Relaxed point defects in YPrSiTeO4 (Pbcm)

Each is one defect in a periodic cell, named by the atoms that it adds and removes. Nearby atoms may have rearranged, and its site needn't be the most stable one. Unless it was free, the lattice is the bulk crystal's, which may come from another functional.

Y in place of one Te atom (O64Pr16Si16Te15Y17, charge +4, atomic moments summing to 0.7 μB), loosely relaxed in r2SCAN:
128
Lattice="0 7.1744 -11.4764 0 7.1744 11.4764 12.203 7.1744 0" pbc="T T T"
Pr 6.773 11.012 -8.612
Te 8.654 13.567 -8.614
Pr 11.562 14.499 -8.611
O 6.351 9.112 -7.084
O 0.362 8.979 -7.003
O 11.87 12.612 -7.033
O 5.879 12.667 -6.95
O 4.337 7.774 -6.118
O 1.64 11.218 -6.041
O 7.865 11.269 -6.006
O 10.5 14.878 -6.033
Si 0.712 5.354 -5.759
Si 5.363 9.004 -5.769
Y 8.462 8.991 -5.728
Si 6.895 12.54 -5.671
Y 9.865 12.542 -5.732
Y 3.859 12.55 -5.662
Si 11.495 16.133 -5.738
Y 2.328 9.027 -5.591
O 4.359 10.252 -5.46
O 1.677 6.624 -5.403
O 10.572 10.177 -5.434
O 7.873 13.804 -5.356
O 6.408 8.898 -4.497
O 11.866 12.425 -4.48
O 0.322 8.877 -4.44
O 5.832 12.434 -4.405
Pr 0.576 6.937 -2.971
Pr 6.787 6.96 -2.911
Te 9.689 7.959 -2.91
Pr 11.556 10.523 -2.895
Te 2.496 11.5 -2.904
Pr 11.556 17.699 -2.853
Te 2.494 4.329 -2.842
Te 3.569 7.871 -2.84
Pr 5.481 10.534 -2.822
Te 8.66 11.531 -2.831
Pr 6.785 14.134 -2.837
Te 9.693 15.131 -2.838
O 0.322 1.702 -1.307
O 5.832 5.259 -1.343
O 6.436 8.853 -1.277
O 5.754 12.472 -1.282
O 6.409 16.073 -1.25
O 11.867 19.6 -1.267
O 0.362 8.756 -1.245
O 11.986 12.672 -1.136
O 7.873 6.629 -0.393
O 4.358 3.077 -0.286
O 4.422 10.214 -0.289
O 10.559 10.266 -0.311
O 1.678 13.799 -0.344
O 7.775 13.814 -0.314
O 10.572 17.352 -0.314
Y 2.328 1.852 -0.155
Y 3.86 5.375 -0.086
Si 6.896 5.365 -0.078
Y 2.389 9.071 -0.146
Y 3.735 12.631 -0.055
Si 5.405 8.931 0.014
Y 8.473 8.969 -0.035
Si 11.494 8.958 -0.009
Si 0.712 12.529 0.013
Si 6.792 12.541 0.011
Y 9.829 12.571 -0.048
Si 11.512 16.06 0.029
Si 5.364 16.178 0.022
Y 8.462 16.166 -0.02
Y 9.865 19.717 -0.017
Si 0.772 5.41 0.171
O 1.639 4.044 0.295
O 4.415 7.671 0.334
O 10.498 7.704 0.284
O 1.707 11.27 0.334
O 7.782 11.281 0.324
O 7.866 18.443 0.255
O 1.888 6.628 0.396
O 4.337 14.948 0.372
O 10.45 14.853 0.376
O 5.88 5.491 1.202
O 0.361 1.803 1.256
O 0.343 8.921 1.336
O 6.447 9.019 1.291
O 5.712 12.622 1.269
O 6.351 16.287 1.337
O 11.87 19.788 1.285
O 11.974 12.694 1.48
Pr 0.44 3.619 2.863
Te 3.479 4.304 2.864
Y 1.938 6.99 2.863
Pr 5.581 7.285 2.862
Te 3.415 9.609 2.866
Te 9.625 9.932 2.865
Pr 0.603 10.927 2.864
Pr 6.687 10.906 2.865
Te 8.431 13.49 2.864
Te 2.555 13.558 2.866
Pr 5.438 14.541 2.864
Pr 11.108 14.595 2.865
Te 9.652 17.265 2.863
O 11.972 12.691 4.25
O 0.343 8.921 4.393
O 6.445 9.017 4.438
O 5.71 12.622 4.46
O 1.887 6.627 5.333
O 4.412 7.67 5.397
O 1.707 11.269 5.397
O 7.779 11.28 5.403
O 10.45 14.852 5.353
Si 0.771 5.408 5.558
Si 5.404 8.929 5.715
Si 6.791 12.542 5.718
Si 11.513 16.059 5.7
Y 8.473 8.968 5.763
Y 3.735 12.63 5.784
Y 9.829 12.569 5.774
Y 2.39 9.069 5.875
O 4.423 10.213 6.018
O 10.559 10.265 6.04
O 7.775 13.813 6.041
O 11.986 12.67 6.865
O 0.363 8.755 6.974
O 6.436 8.851 7.005
O 5.753 12.473 7.01
Pr 5.481 10.533 8.55
Te 3.569 7.871 8.572
Te 8.659 11.532 8.554
Pr 0.575 6.937 8.699

Y in place of one Te atom (O64Pr16Si16Te15Y17, charge -2, atomic moments summing to 2 μB), loosely relaxed in r2SCAN:
128
Lattice="0 7.1744 -11.4764 0 7.1744 11.4764 12.203 7.1744 0" pbc="T T T"
Te 3.624 10.061 -8.606
Pr 6.79 10.954 -8.617
Te 8.678 13.535 -8.6
Pr 11.588 14.569 -8.599
O 6.439 9.045 -7.017
O 0.352 9.054 -7.004
O 5.805 12.594 -7.038
O 11.861 12.605 -7.032
O 4.41 7.686 -6.077
O 1.668 11.295 -6.074
O 10.524 14.872 -6.057
O 7.807 11.271 -6.042
Y 3.682 12.573 -6.019
Si 0.701 5.351 -5.76
Y 2.368 8.958 -5.771
Y 9.833 12.53 -5.758
Si 5.381 8.959 -5.749
Y 8.441 8.955 -5.736
Si 6.807 12.531 -5.731
Si 11.498 16.147 -5.741
O 1.666 6.629 -5.419
O 4.387 10.213 -5.434
O 10.427 10.232 -5.359
O 7.798 13.8 -5.428
O 0.34 8.897 -4.46
O 6.424 8.885 -4.465
O 11.852 12.439 -4.481
O 5.765 12.454 -4.464
Pr 0.618 6.952 -2.959
Pr 6.756 6.958 -2.887
Te 3.584 7.927 -2.915
Pr 5.443 10.568 -2.895
Te 2.499 11.516 -2.861
Pr 6.744 14.137 -2.891
Te 9.669 15.126 -2.887
Pr 11.541 17.719 -2.851
Te 2.503 4.383 -2.838
Te 9.665 7.961 -2.85
Pr 11.552 10.559 -2.84
Te 8.62 11.56 -2.845
O 0.34 1.714 -1.283
O 5.829 5.286 -1.3
O 0.312 8.805 -1.333
O 6.426 8.842 -1.3
O 5.78 12.496 -1.288
O 11.92 12.523 -1.273
O 6.458 16.037 -1.274
O 11.873 19.658 -1.269
O 4.47 10.281 -0.373
O 4.438 3.036 -0.324
O 7.861 6.627 -0.314
Y 2.382 9.175 -0.287
O 10.525 10.234 -0.329
O 7.814 13.813 -0.295
O 1.697 13.851 -0.312
O 10.566 17.37 -0.321
Y 2.364 1.823 0.008
Si 0.719 5.366 0.043
Si 6.88 5.352 -0.033
O 1.745 6.639 -0.031
Y 8.467 8.948 -0.004
Si 5.388 8.97 -0.013
Si 11.51 8.97 0.008
Y 9.85 12.539 0.033
Si 0.717 12.587 0.005
Y 3.759 12.622 -0.036
Si 6.818 12.552 0.001
Si 5.42 16.126 0.006
Y 8.495 16.113 0.001
Si 11.527 16.078 -0.003
Y 9.877 19.712 0.03
Y 3.803 5.324 0.078
O 1.684 4.08 0.329
O 10.518 7.708 0.319
O 4.342 7.752 0.311
O 1.716 11.335 0.319
O 7.798 11.283 0.317
O 10.501 14.848 0.308
O 7.868 18.435 0.281
O 4.423 14.88 0.362
O 5.863 5.424 1.249
O 0.407 8.992 1.236
O 6.452 9.04 1.242
O 0.358 1.867 1.274
O 5.76 12.632 1.268
O 11.816 12.58 1.271
O 6.466 16.217 1.28
O 11.882 19.817 1.283
Y 2.379 7.324 2.227
Pr 5.486 7.285 2.845
Pr 0.693 3.895 2.902
Te 3.644 10.015 2.884
Te 9.69 9.981 2.862
Pr 0.683 10.914 2.85
Pr 6.751 10.923 2.865
Te 8.57 13.544 2.897
Te 2.521 13.561 2.879
Pr 5.446 14.544 2.879
Te 9.688 17.146 2.852
Pr 11.494 14.516 2.978
O 0.217 9.143 4.51
O 6.452 9.056 4.503
O 5.745 12.6 4.469
O 11.766 12.59 4.541
O 1.705 11.281 5.408
O 7.799 11.285 5.444
O 4.44 7.663 5.479
O 10.463 14.881 5.477
Y 2.322 8.859 5.614
Y 8.458 8.951 5.729
Y 3.721 12.474 5.725
Si 6.788 12.532 5.745
Si 0.673 5.37 5.759
Si 5.395 8.949 5.765
Y 9.812 12.538 5.786
Si 11.434 16.162 5.798
O 1.654 6.625 6.11
O 4.406 10.205 6.098
O 10.495 10.219 6.064
O 7.757 13.809 6.08
O 6.45 8.882 7.046
O 5.747 12.447 7.027
O 0.293 8.885 7.053
O 11.855 12.447 7.063
Pr 0.65 6.974 8.599
Pr 5.433 10.546 8.62
Te 8.626 11.54 8.614
Te 3.586 7.941 8.661

Si in place of one O atom (O63Pr16Si17Te16Y16, charge +2), loosely relaxed in r2SCAN:
128
Lattice="0 7.1744 -11.4764 0 7.1744 11.4764 12.203 7.1744 0" pbc="T T T"
Te 3.599 9.963 -8.668
Pr 6.766 10.958 -8.619
Te 8.592 13.578 -8.576
Pr 11.503 14.583 -8.586
O 0.353 9.078 -7.012
O 6.45 9.094 -6.986
O 5.759 12.634 -7.003
O 11.853 12.652 -7.031
O 4.425 7.738 -6.066
O 10.524 14.906 -6.075
O 1.735 11.315 -6.003
O 7.813 11.31 -6.037
Si 0.709 5.389 -5.766
Y 2.368 8.994 -5.734
Si 5.398 9.007 -5.712
Y 8.478 8.99 -5.717
Y 3.748 12.57 -5.718
Si 6.812 12.563 -5.73
Y 9.84 12.575 -5.736
Si 11.512 16.167 -5.73
O 1.699 6.65 -5.433
O 10.516 10.245 -5.405
O 4.4 10.264 -5.397
O 7.796 13.837 -5.403
O 0.368 8.907 -4.461
O 11.874 12.478 -4.48
O 6.435 8.925 -4.431
O 5.773 12.507 -4.439
Pr 6.923 14.236 -2.981
Te 2.535 4.318 -2.889
Pr 0.674 6.954 -2.904
Pr 6.762 6.981 -2.87
Te 3.591 7.966 -2.894
Te 9.675 8.002 -2.876
Pr 5.429 10.574 -2.863
Pr 11.538 10.588 -2.897
Te 9.784 15.126 -2.889
Te 8.571 11.559 -2.829
Pr 11.597 17.735 -2.827
Te 2.542 11.639 -2.727
O 6.703 16.315 -1.39
O 0.29 1.807 -1.265
O 5.761 5.256 -1.268
O 0.391 8.814 -1.253
O 6.452 8.869 -1.301
O 11.876 12.46 -1.286
O 11.754 19.66 -1.279
O 5.713 12.816 -1.208
Si 4.51 14.144 -0.779
O 4.416 2.92 -0.33
O 1.752 6.54 -0.327
O 7.761 6.652 -0.319
O 4.416 10.115 -0.337
O 10.443 10.282 -0.3
O 1.429 13.936 -0.306
O 7.853 13.897 -0.276
O 10.571 17.381 -0.308
Si 5.58 16.128 -0.183
Y 3.763 5.217 0.047
Si 0.711 5.32 -0.007
Si 6.806 5.367 0.004
Si 5.422 8.869 -0.016
Y 8.45 9.004 -0.02
Si 11.432 9.019 0.007
Si 0.554 12.622 0.025
Y 9.853 12.581 0.002
Si 11.541 16.105 0.014
Y 8.565 16.181 0.005
Y 9.776 19.775 -0.002
Y 2.221 1.776 0.084
Y 2.36 8.674 0.057
Si 6.828 12.69 0.085
O 1.688 4.05 0.32
O 4.454 7.598 0.313
O 10.447 7.752 0.299
O 7.706 11.346 0.304
O 10.533 14.857 0.331
O 7.825 18.481 0.347
O 1.447 11.297 0.411
Y 3.531 11.968 0.482
O 6.448 16.148 1.222
O 0.261 1.919 1.301
O 5.766 5.412 1.289
O 0.37 8.967 1.306
O 6.444 9.02 1.269
O 11.883 12.613 1.276
O 5.747 12.725 1.332
O 11.725 19.868 1.315
Te 3.56 9.958 2.832
Pr 0.568 10.981 2.833
Te 2.497 13.65 2.84
Pr 0.639 3.806 2.914
Te 2.52 6.392 2.872
Pr 5.476 7.348 2.855
Te 9.675 10.005 2.867
Pr 6.758 10.967 2.871
Te 8.621 13.554 2.897
Pr 11.552 14.532 2.889
Te 9.687 17.142 2.887
Pr 5.51 14.573 2.993
O 6.416 9.06 4.421
O 0.331 9.063 4.452
O 5.751 12.631 4.466
O 11.896 12.649 4.503
O 4.381 7.729 5.444
O 1.705 11.311 5.374
O 7.794 11.302 5.418
O 10.515 14.887 5.43
Y 2.33 8.994 5.648
Si 5.388 8.991 5.709
Y 8.491 9.005 5.685
Si 6.818 12.572 5.731
Si 11.499 16.152 5.746
Si 0.738 5.403 5.785
Y 3.729 12.589 5.775
Y 9.858 12.573 5.776
O 4.385 10.24 6.033
O 1.733 6.669 6.093
O 10.521 10.253 6.055
O 7.789 13.844 6.053
O 0.362 8.9 7.011
O 6.457 8.922 6.968
O 5.765 12.505 7.007
O 11.895 12.489 7.06
Pr 5.535 10.63 8.537
Te 3.638 8.022 8.635
Te 8.661 11.587 8.585
Pr 0.579 6.998 8.671

Si in place of one O atom (O63Pr16Si17Te16Y16, charge +4), loosely relaxed in r2SCAN:
128
Lattice="0 7.1744 -11.4764 0 7.1744 11.4764 12.203 7.1744 0" pbc="T T T"
Si 2.102 8.253 -9.101
Te 3.586 10.073 -8.569
Pr 6.81 11 -8.614
Te 8.562 13.628 -8.638
Pr 11.414 14.511 -8.575
O 0.359 9.027 -7.01
O 6.45 9.085 -7.015
O 5.747 12.622 -7.014
O 11.889 12.667 -7.045
O 4.391 7.752 -6.09
O 1.694 11.296 -6.1
O 7.819 11.32 -6.097
O 10.494 14.882 -6.086
Si 0.731 5.427 -5.761
Y 8.466 9.015 -5.753
Si 5.399 8.993 -5.734
Y 3.756 12.644 -5.655
Si 6.808 12.56 -5.743
Y 9.825 12.61 -5.71
Si 11.501 16.126 -5.736
O 1.747 6.672 -5.469
Y 2.358 9.048 -5.544
O 10.54 10.238 -5.407
O 4.407 10.259 -5.436
O 7.79 13.833 -5.435
O 6.446 8.894 -4.456
O 5.778 12.475 -4.451
O 11.879 12.55 -4.485
O 0.322 8.863 -4.437
Pr 11.575 10.642 -3.039
Te 3.604 7.888 -2.861
Pr 5.485 10.554 -2.86
Te 2.501 11.452 -2.911
Te 8.62 11.51 -2.918
Pr 6.798 14.134 -2.877
Te 9.703 15.132 -2.87
Pr 11.527 17.732 -2.868
Te 2.512 4.304 -2.808
Pr 0.624 6.969 -2.801
Pr 6.765 6.988 -2.813
Te 9.804 7.897 -2.766
O 0.313 1.714 -1.331
O 5.766 5.334 -1.272
O 0.331 8.893 -1.28
O 11.832 12.41 -1.289
O 5.772 12.479 -1.294
O 6.436 16.039 -1.251
O 11.865 19.652 -1.275
O 6.427 8.896 -1.213
Si 11.029 8.737 -0.701
Y 2.398 2.004 -0.467
O 10.348 10.163 -0.404
O 4.436 3.111 -0.321
O 1.652 6.585 -0.325
O 7.802 6.645 -0.304
O 4.372 10.271 -0.324
O 7.812 13.788 -0.322
O 1.705 13.851 -0.328
O 10.484 17.39 -0.311
Y 3.744 12.64 -0.145
Si 0.663 5.321 -0.001
Si 6.8 5.387 0.02
Y 3.74 5.512 -0.049
Si 5.338 9.007 0.027
Y 2.333 9.061 -0.02
Si 6.795 12.549 0.01
Y 9.805 12.494 -0.033
Si 0.712 12.584 -0.005
Y 8.456 16.096 0.004
Si 11.478 16.128 -0.009
Si 5.38 16.158 0.014
Y 9.837 19.646 0.018
Y 8.319 8.939 0.207
O 4.346 7.746 0.326
O 1.717 11.329 0.296
O 7.755 11.269 0.344
O 10.502 14.862 0.322
O 4.312 14.952 0.304
O 7.778 18.463 0.349
O 1.596 4.019 0.361
O 10.596 7.664 0.414
O 5.746 5.48 1.293
O 0.323 9.053 1.269
O 6.347 9.084 1.345
O 11.824 12.611 1.277
O 5.743 12.679 1.274
O 6.396 16.233 1.316
O 11.898 19.82 1.306
Te 9.725 10.024 2.845
Pr 11.554 14.537 2.817
Pr 0.592 3.865 2.918
Te 2.542 6.331 2.858
Pr 5.417 7.386 2.924
Te 3.49 9.938 2.889
Pr 0.543 10.91 2.868
Pr 6.719 11 2.921
Te 2.794 13.123 2.915
Te 8.616 13.577 2.879
Pr 5.568 14.546 2.919
Te 9.684 17.144 2.875
O 0.32 9.015 4.445
O 11.87 12.672 4.45
O 6.443 9.094 4.466
O 5.795 12.677 4.529
O 4.42 7.742 5.405
O 7.826 11.316 5.443
O 1.701 11.314 5.452
O 10.465 14.883 5.493
Si 0.717 5.387 5.724
Y 2.365 9.028 5.732
Y 9.851 12.545 5.722
Si 11.499 16.12 5.736
Si 5.405 9.007 5.753
Y 8.467 8.996 5.769
Si 6.852 12.583 5.797
Y 3.79 12.626 5.906
O 1.703 6.645 6.067
O 10.523 10.225 6.051
O 4.415 10.266 6.084
O 7.846 13.844 6.134
O 0.355 8.875 7.007
O 6.456 8.905 7.027
O 11.874 12.462 6.999
O 5.805 12.495 7.08
Pr 0.71 6.9 8.531
Te 3.641 7.874 8.537
Pr 5.516 10.554 8.633
Te 8.627 11.562 8.632

Si in place of one O atom (O63Pr16Si17Te16Y16, charge -2), relaxed in r2SCAN:
128
Lattice="0 7.1744 -11.4764 0 7.1744 11.4764 12.203 7.1744 0" pbc="T T T"
Te 3.592 9.949 -8.649
Te 8.647 13.571 -8.624
Pr 11.582 14.555 -8.635
Pr 6.756 10.993 -8.535
O 0.35 9.057 -7.01
O 6.446 9.052 -7.036
O 11.854 12.637 -7.041
O 5.751 12.678 -6.966
O 4.373 7.722 -6.042
O 1.716 11.299 -6.035
O 7.759 11.308 -6.033
O 10.525 14.867 -6.024
Si 0.7 5.391 -5.766
Si 5.389 8.968 -5.776
Y 9.823 12.562 -5.765
Y 2.373 8.996 -5.74
Y 8.453 8.963 -5.748
Y 3.739 12.605 -5.678
Si 6.809 12.605 -5.683
Si 11.5 16.141 -5.738
O 7.851 13.839 -5.511
O 1.673 6.66 -5.433
O 10.485 10.229 -5.434
O 4.424 10.251 -5.438
O 0.345 8.896 -4.458
O 6.434 8.871 -4.491
O 11.853 12.481 -4.49
O 5.76 12.55 -4.411
Te 2.502 4.432 -2.878
Pr 0.618 6.98 -2.905
Pr 6.772 6.996 -2.889
Te 3.56 7.97 -2.887
Te 9.67 8.005 -2.876
Pr 5.459 10.539 -2.916
Pr 11.516 10.59 -2.906
Te 8.619 11.623 -2.904
Pr 11.544 17.723 -2.869
Te 2.536 11.607 -2.811
Te 9.619 15.128 -2.823
Pr 6.486 14.192 -2.483
O 0.281 1.799 -1.327
O 5.817 5.386 -1.293
O 0.334 8.859 -1.273
O 6.446 8.858 -1.292
O 11.865 12.487 -1.293
O 6.654 16.427 -1.305
O 11.79 19.6 -1.309
O 5.881 12.08 -1.216
O 4.508 3.261 -0.374
O 1.424 13.923 -0.367
O 1.69 6.642 -0.323
O 7.817 6.711 -0.31
O 4.327 10.014 -0.343
O 10.493 10.274 -0.3
O 7.746 13.734 -0.255
O 10.529 17.409 -0.297
Y 2.329 1.848 -0.119
Si 4.485 14.5 -0.093
Y 3.769 5.345 0.02
Si 0.697 5.383 -0.01
Si 6.845 5.431 -0.001
Y 2.34 8.793 0.023
Si 5.412 8.851 -0.012
Y 8.482 9.009 0.004
Si 11.49 9.014 -0.013
Si 0.621 12.579 -0.019
Y 9.825 12.582 -0.038
Si 11.499 16.132 0.007
Si 5.522 16.346 -0.041
Y 8.512 16.255 0.019
Y 9.823 19.803 -0.043
Si 6.821 12.408 0.075
O 1.696 4.144 0.324
O 4.447 7.58 0.328
O 10.505 7.746 0.298
O 1.554 11.278 0.345
Y 3.709 12.048 0.314
O 10.497 14.886 0.338
O 7.898 18.563 0.266
O 7.939 11.237 0.368
O 0.324 1.912 1.265
O 5.819 5.456 1.293
O 0.339 9.006 1.29
O 6.434 9.016 1.274
O 11.865 12.645 1.272
O 6.554 16.455 1.281
O 11.784 19.813 1.275
O 5.839 12.311 1.4
Pr 5.517 14.526 2.698
Te 3.57 9.95 2.824
Pr 0.62 10.972 2.839
Pr 0.677 3.784 2.851
Te 2.525 6.392 2.868
Pr 5.465 7.357 2.894
Te 9.729 9.95 2.935
Te 2.515 13.536 2.884
Te 8.651 13.532 2.878
Pr 11.551 14.539 2.879
Te 9.683 17.157 2.898
Pr 6.819 10.89 2.981
O 0.317 9.058 4.448
O 5.763 12.634 4.446
O 6.448 8.998 4.501
O 11.875 12.621 4.459
O 4.371 7.733 5.401
O 1.686 11.297 5.411
O 7.776 11.29 5.432
O 10.505 14.871 5.417
Si 0.712 5.38 5.746
Y 2.346 8.998 5.724
Y 9.844 12.534 5.73
Y 3.736 12.595 5.708
Si 6.804 12.579 5.72
Si 11.481 16.144 5.731
Y 8.451 8.915 5.849
Si 5.382 8.967 5.769
O 1.69 6.652 6.037
O 4.429 10.276 5.994
O 7.81 13.828 6.031
O 10.509 10.219 6.089
O 0.314 8.903 7.009
O 5.762 12.528 7.003
O 11.867 12.471 7.018
O 6.4 8.87 7.061
Te 3.475 8.139 8.479
Te 8.65 11.599 8.547
Pr 5.475 10.642 8.581
Pr 0.624 6.994 8.657

Si in place of one O atom (O63Pr16Si17Te16Y16, charge -4), loosely relaxed in r2SCAN:
128
Lattice="0 7.1744 -11.4764 0 7.1744 11.4764 12.203 7.1744 0" pbc="T T T"
Te 3.615 9.872 -8.686
Pr 6.758 10.929 -8.559
Te 8.642 13.531 -8.617
Pr 11.57 14.544 -8.619
O 6.445 9.041 -7.008
O 0.373 9.064 -7.023
O 5.769 12.643 -6.975
O 11.856 12.616 -7.033
O 10.561 14.868 -6.07
O 1.743 11.295 -6.035
O 7.793 11.288 -6.032
O 4.364 7.717 -5.936
Si 0.713 5.381 -5.766
Y 8.445 8.942 -5.764
Y 9.837 12.543 -5.76
Si 11.525 16.147 -5.752
Y 2.401 8.99 -5.745
Si 5.39 8.97 -5.75
Y 3.769 12.582 -5.667
Si 6.832 12.578 -5.698
O 4.412 10.259 -5.472
O 7.867 13.819 -5.522
O 1.675 6.657 -5.433
O 10.491 10.227 -5.44
O 0.373 8.906 -4.475
O 6.438 8.904 -4.46
O 11.87 12.466 -4.488
O 5.793 12.519 -4.419
Te 2.536 4.45 -2.904
Pr 0.648 6.982 -2.915
Pr 6.761 7.014 -2.878
Te 3.569 8.004 -2.86
Te 9.671 8.01 -2.856
Pr 11.55 10.588 -2.882
Te 8.641 11.585 -2.878
Te 9.687 15.143 -2.923
Pr 11.56 17.726 -2.871
Pr 5.499 10.618 -2.785
Te 2.546 11.62 -2.82
Pr 6.595 14.172 -2.509
O 6.684 16.463 -1.354
O 0.299 1.784 -1.307
O 5.809 5.365 -1.296
O 0.375 8.85 -1.281
O 6.453 8.888 -1.274
O 11.884 12.488 -1.312
O 11.778 19.62 -1.321
O 5.975 12.157 -1.136
O 7.943 13.888 -0.473
O 4.498 3.206 -0.395
O 4.3 9.98 -0.356
O 1.425 13.898 -0.359
O 1.713 6.604 -0.316
O 7.784 6.73 -0.316
O 10.517 10.293 -0.3
O 10.56 17.399 -0.334
Si 4.624 14.413 -0.201
Si 5.558 16.325 -0.094
Y 9.794 19.855 -0.066
Y 2.373 1.711 -0.043
Y 3.769 5.292 0.025
Si 0.702 5.352 -0.021
Si 6.845 5.427 -0.007
Y 2.356 8.75 0.04
Si 5.41 8.851 0.004
Si 11.488 9.012 -0.005
Y 8.459 9.193 -0.021
Si 0.592 12.567 -0.017
Y 9.762 12.629 -0.044
Si 11.528 16.13 -0.01
Y 8.543 16.184 -0.042
O 1.692 4.095 0.294
O 4.473 7.556 0.34
O 10.473 7.771 0.298
O 1.494 11.25 0.345
Y 3.666 12.019 0.32
Si 6.701 12.789 0.336
O 10.541 14.877 0.302
O 7.912 18.573 0.257
O 7.888 11.432 0.505
O 6.586 16.421 1.225
O 0.323 1.879 1.276
O 5.817 5.419 1.289
O 0.353 8.988 1.284
O 6.444 9.001 1.277
O 11.89 12.628 1.271
O 11.751 19.825 1.267
O 5.49 11.94 1.446
Pr 5.64 14.363 2.55
Pr 0.702 3.762 2.83
Pr 0.621 10.96 2.827
Te 2.549 6.324 2.861
Pr 5.489 7.331 2.887
Te 3.51 9.866 2.865
Te 9.73 9.936 2.92
Pr 6.811 10.897 2.914
Te 8.681 13.528 2.911
Te 2.511 13.554 2.874
Pr 11.558 14.51 2.869
Te 9.703 17.121 2.876
O 0.316 9.045 4.453
O 6.463 8.99 4.47
O 5.773 12.61 4.461
O 11.909 12.612 4.455
O 4.403 7.712 5.406
O 1.702 11.296 5.403
O 7.805 11.288 5.453
O 10.518 14.86 5.459
Si 0.741 5.377 5.741
Y 2.356 8.995 5.709
Si 5.406 8.96 5.745
Y 9.866 12.538 5.709
Y 3.761 12.607 5.682
Si 6.822 12.569 5.723
Si 11.486 16.141 5.739
Y 8.472 8.922 5.794
O 1.713 6.654 6.029
O 4.447 10.263 5.983
O 7.813 13.831 6.043
O 10.537 10.23 6.056
O 0.325 8.909 7.014
O 6.438 8.883 7.025
O 5.777 12.527 7.007
O 11.895 12.472 7.012
Te 3.498 8.126 8.475
Pr 5.497 10.635 8.549
Te 8.671 11.631 8.548
Pr 0.631 7 8.653

Si in place of one O atom (O63Pr16Si17Te16Y16, charge +1, atomic moments summing to 0.5 μB), loosely relaxed in r2SCAN:
128
Lattice="0 7.1744 -11.4764 0 7.1744 11.4764 12.203 7.1744 0" pbc="T T T"
Te 3.593 9.94 -8.682
Pr 6.764 10.982 -8.602
Te 8.612 13.584 -8.582
Pr 11.541 14.569 -8.611
O 0.352 9.065 -7.01
O 6.451 9.07 -7.027
O 11.867 12.649 -7.047
O 5.758 12.652 -6.991
O 4.423 7.722 -6.094
O 10.523 14.887 -6.053
O 1.718 11.315 -6.027
O 7.795 11.307 -6.049
Si 0.715 5.392 -5.777
Y 2.368 8.985 -5.739
Si 5.402 8.988 -5.75
Y 8.479 8.989 -5.732
Y 3.746 12.562 -5.706
Si 6.812 12.571 -5.713
Y 9.84 12.575 -5.743
Si 11.508 16.151 -5.73
O 1.711 6.651 -5.461
O 4.404 10.246 -5.445
O 10.523 10.246 -5.423
O 7.806 13.831 -5.398
O 0.362 8.888 -4.459
O 6.444 8.898 -4.475
O 11.88 12.489 -4.493
O 5.766 12.499 -4.432
Te 2.516 4.352 -2.873
Pr 0.651 6.961 -2.899
Pr 6.785 6.991 -2.892
Te 3.587 7.941 -2.911
Te 9.688 7.999 -2.877
Pr 5.444 10.546 -2.88
Pr 11.545 10.595 -2.915
Te 8.623 11.55 -2.877
Te 9.708 15.132 -2.866
Pr 11.574 17.732 -2.855
Te 2.531 11.611 -2.775
Pr 6.811 14.143 -2.8
O 0.275 1.835 -1.278
O 5.799 5.351 -1.291
O 0.35 8.844 -1.268
O 6.455 8.844 -1.291
O 5.854 12.259 -1.277
O 11.863 12.472 -1.277
O 6.655 16.332 -1.339
O 11.777 19.623 -1.284
Si 4.304 14.436 -0.518
O 4.357 10.027 -0.353
O 4.493 3.187 -0.348
O 1.705 6.614 -0.322
O 7.817 6.662 -0.297
O 10.436 10.278 -0.278
O 7.754 13.807 -0.329
O 1.415 13.96 -0.346
O 10.521 17.385 -0.302
Si 5.523 16.292 -0.117
Y 2.197 1.942 0.019
Y 3.773 5.343 0.01
Si 0.688 5.38 0.007
Si 6.825 5.399 0.002
Y 2.335 8.754 0.023
Si 5.415 8.837 -0.018
Y 8.459 8.985 0.01
Si 11.434 9.026 0.009
Si 6.813 12.507 0.02
Si 0.604 12.612 0.003
Y 9.828 12.559 -0.005
Si 11.505 16.119 0.005
Y 8.519 16.156 0.022
Y 9.803 19.744 0.005
O 1.692 4.14 0.344
O 4.435 7.581 0.32
O 10.476 7.743 0.315
Y 3.668 11.984 0.35
O 10.508 14.863 0.329
O 7.821 18.49 0.327
O 1.531 11.304 0.373
O 7.833 11.284 0.391
O 0.27 1.951 1.295
O 5.788 5.452 1.289
O 0.345 8.998 1.29
O 6.427 9.012 1.273
O 5.78 12.598 1.318
O 11.86 12.64 1.291
O 6.443 16.231 1.258
O 11.771 19.838 1.297
Te 3.579 9.972 2.829
Pr 0.598 10.985 2.824
Te 2.535 13.59 2.812
Pr 0.639 3.819 2.921
Te 2.524 6.405 2.89
Pr 5.474 7.351 2.879
Te 9.691 9.985 2.922
Pr 6.785 10.947 2.898
Te 8.627 13.572 2.874
Pr 5.503 14.549 2.927
Pr 11.545 14.547 2.886
Te 9.685 17.152 2.884
O 0.34 9.064 4.445
O 6.418 9.034 4.469
O 5.765 12.635 4.453
O 11.889 12.66 4.497
O 1.71 11.306 5.382
O 7.792 11.294 5.416
O 10.518 14.891 5.419
O 4.363 7.724 5.494
Y 2.335 8.992 5.657
Si 6.821 12.57 5.725
Si 11.505 16.153 5.737
Si 0.73 5.407 5.782
Si 5.39 8.971 5.76
Y 8.473 8.967 5.764
Y 3.736 12.586 5.75
Y 9.855 12.562 5.758
O 7.806 13.835 6.038
O 1.729 6.667 6.099
O 4.391 10.235 6.056
O 10.527 10.24 6.079
O 0.366 8.901 7.004
O 6.438 8.889 7.033
O 5.768 12.509 6.998
O 11.881 12.494 7.05
Pr 5.524 10.644 8.565
Te 8.658 11.585 8.572
Pr 0.596 6.989 8.682
Te 3.635 8.023 8.686
